Relaxed structures from a DFT study of interstitial H next to interstitial O in Si (Fd-3m)

They can include metastable forms, forms that only their symmetry keeps from distorting, and reference structures, such as a clean host or a free molecule. Many lattices were held, and may come from another functional. Learned potentials proposed many of the starting structures, and made any amorphous part.

A supercell with the defect (1 H, 1 O and 216 Si atoms, charge -1), relaxed in r2SCAN:
218
Lattice="16.3327 0 0 0 0 16.3327 0 -16.3327 0" pbc="T T T"
Si 0.681 -15.652 0.68
Si 6.124 -15.652 0.684
Si 11.563 -15.65 0.686
Si 3.403 -12.933 0.68
Si 8.846 -12.93 0.681
Si 14.289 -12.925 0.686
Si 0.681 -10.194 0.695
Si 6.125 -10.21 0.679
Si 11.569 -10.208 0.681
Si 3.405 -7.49 0.674
Si 8.849 -7.486 0.678
Si 14.291 -7.485 0.684
Si 0.681 -4.765 0.677
Si 6.128 -4.766 0.674
Si 11.573 -4.762 0.679
Si 3.403 -2.042 0.677
Si 8.839 -2.042 0.688
Si 14.291 -2.042 0.679
Si 4.763 -14.29 2.042
Si 10.206 -14.289 2.046
Si 15.652 -14.291 2.042
Si 2.041 -11.572 2.041
Si 7.486 -11.569 2.041
Si 12.929 -11.567 2.046
Si 4.765 -8.849 2.039
Si 10.209 -8.846 2.041
Si 15.65 -8.845 2.043
Si 2.044 -6.131 2.031
Si 7.489 -6.125 2.038
Si 12.93 -6.122 2.042
Si 4.771 -3.404 2.031
Si 10.212 -3.401 2.039
Si 15.653 -3.404 2.038
Si 2.044 -0.68 2.039
Si 7.49 -0.678 2.038
Si 12.931 -0.68 2.041
Si 3.403 -15.654 3.402
Si 8.843 -15.652 3.403
Si 14.292 -15.654 3.404
Si 0.68 -12.932 3.405
Si 6.124 -12.932 3.403
Si 11.569 -12.93 3.407
Si 3.404 -10.215 3.4
Si 8.849 -10.21 3.402
Si 14.291 -10.205 3.403
Si 0.686 -7.499 3.39
Si 6.128 -7.49 3.399
Si 11.571 -7.486 3.402
Si 3.413 -4.775 3.384
Si 8.854 -4.766 3.399
Si 14.292 -4.764 3.403
Si 0.684 -2.045 3.399
Si 6.144 -2.047 3.383
Si 11.57 -2.041 3.404
Si 15.655 -6.15 4.737
Si 2.057 -3.417 4.739
Si 4.797 -0.682 4.73
Si 2.037 -14.297 4.769
Si 7.485 -14.29 4.765
Si 12.932 -14.292 4.767
Si 4.763 -11.573 4.764
Si 10.209 -11.569 4.766
Si 15.65 -11.567 4.761
Si 2.043 -8.856 4.758
Si 7.488 -8.849 4.763
Si 12.93 -8.846 4.764
Si 4.769 -6.13 4.758
Si 10.213 -6.124 4.763
Si 7.496 -3.404 4.756
Si 12.935 -3.398 4.768
Si 10.205 -0.677 4.76
Si 15.657 -0.685 4.762
Si 0.686 -15.67 6.133
Si 6.125 -15.653 6.124
Si 11.567 -15.658 6.123
Si 3.399 -12.934 6.128
Si 8.848 -12.933 6.125
Si 14.298 -12.931 6.124
Si 0.681 -10.213 6.125
Si 6.127 -10.215 6.123
Si 11.573 -10.209 6.125
Si 3.413 -7.504 6.114
Si 8.854 -7.49 6.122
Si 14.292 -7.486 6.125
Si 0.702 -4.813 6.076
Si 6.143 -4.775 6.114
Si 11.572 -4.762 6.127
Si 3.463 -2.065 6.064
Si 8.85 -2.042 6.124
Si 14.305 -2.046 6.132
Si 15.68 -3.47 7.42
Si 2.123 -0.715 7.404
Si 4.758 -14.297 7.49
Si 10.209 -14.287 7.487
Si 15.643 -14.299 7.488
Si 2.035 -11.577 7.492
Si 7.487 -11.572 7.486
Si 12.927 -11.572 7.488
Si 4.769 -8.856 7.484
Si 10.211 -8.848 7.486
Si 15.652 -8.85 7.484
Si 2.056 -6.148 7.472
Si 7.497 -6.132 7.483
Si 12.934 -6.121 7.489
Si 4.788 -3.417 7.47
Si 10.213 -3.399 7.489
Si 7.488 -0.68 7.484
Si 12.932 -0.674 7.483
Si 0.849 -2.197 8.679
Si 3.394 -15.67 8.842
Si 8.848 -15.652 8.846
Si 14.185 -15.555 8.828
Si 6.123 -12.932 8.847
Si 3.402 -10.213 8.846
Si 8.833 -10.195 8.846
Si 14.29 -10.21 8.847
Si 0.684 -7.491 8.844
Si 6.138 -7.5 8.842
Si 11.57 -7.485 8.847
Si 3.452 -4.814 8.825
Si 8.85 -4.765 8.846
Si 14.303 -4.759 8.843
Si 6.129 -2.045 8.843
Si 0.672 -12.94 8.855
Si 11.528 -12.892 8.856
Si 11.574 -2.037 8.851
O 16.289 -1.221 9.579
Si 2.04 -14.298 10.217
Si 7.486 -14.291 10.207
Si 12.872 -14.235 10.218
Si 4.766 -11.567 10.21
Si 15.647 -11.569 10.213
Si 10.18 -11.541 10.209
Si 2.043 -8.85 10.208
Si 7.485 -8.845 10.21
Si 12.93 -8.847 10.208
Si 4.791 -6.15 10.205
Si 10.206 -6.126 10.21
Si 15.656 -6.127 10.203
Si 2.108 -3.471 10.179
Si 7.489 -3.404 10.207
Si 12.935 -3.402 10.213
Si 4.765 -0.685 10.203
Si 10.207 -0.675 10.211
Si 15.29 -0.307 10.571
H 14.342 -15.705 11.517
Si 6.123 -15.654 11.568
Si 11.558 -15.645 11.577
Si 3.403 -12.931 11.562
Si 8.841 -12.925 11.571
Si 14.282 -12.921 11.579
Si 0.68 -10.21 11.57
Si 6.124 -10.205 11.569
Si 11.563 -10.202 11.571
Si 3.403 -7.486 11.568
Si 8.844 -7.485 11.569
Si 14.292 -7.485 11.568
Si 0.684 -4.759 11.556
Si 6.124 -4.763 11.568
Si 11.568 -4.764 11.564
Si 3.395 -2.045 11.554
Si 8.848 -2.042 11.569
Si 0.699 -15.554 11.676
Si 14.203 -2.059 11.656
Si 4.76 -14.292 12.928
Si 10.199 -14.289 12.932
Si 2.04 -11.571 12.933
Si 7.482 -11.567 12.931
Si 12.928 -11.559 12.932
Si 4.763 -8.845 12.93
Si 10.206 -8.841 12.931
Si 15.652 -8.847 12.93
Si 2.038 -6.121 12.925
Si 7.485 -6.122 12.93
Si 12.932 -6.12 12.928
Si 4.759 -3.398 12.925
Si 10.211 -3.398 12.933
Si 15.646 -3.402 12.924
Si 2.044 -0.674 12.928
Si 7.486 -0.68 12.929
Si 15.642 -14.234 12.989
Si 12.884 -0.67 12.976
Si 3.404 -15.658 14.293
Si 8.841 -15.65 14.296
Si 14.283 -15.645 14.302
Si 0.672 -12.891 14.333
Si 6.12 -12.93 14.291
Si 11.569 -12.93 14.291
Si 3.402 -10.209 14.287
Si 8.846 -10.208 14.291
Si 14.289 -10.202 14.297
Si 0.68 -7.485 14.29
Si 6.125 -7.486 14.289
Si 11.569 -7.481 14.291
Si 3.401 -4.762 14.288
Si 8.848 -4.762 14.287
Si 14.297 -4.763 14.291
Si 0.676 -2.037 14.286
Si 6.123 -2.041 14.29
Si 11.535 -2.029 14.325
Si 2.041 -8.848 15.649
Si 4.764 -6.124 15.647
Si 2.038 -3.399 15.647
Si 7.488 -3.401 15.648
Si 12.927 -3.398 15.649
Si 2.041 -14.287 15.651
Si 7.481 -14.289 15.654
Si 12.928 -14.289 15.661
Si 4.761 -11.569 15.651
Si 10.208 -11.569 15.651
Si 15.651 -11.54 15.68
Si 7.486 -8.846 15.651
Si 12.929 -8.841 15.654
Si 10.209 -6.121 15.651
Si 15.65 -6.126 15.653
Si 4.767 -0.677 15.655
Si 10.185 -0.679 15.675
Si 15.649 -0.675 15.653
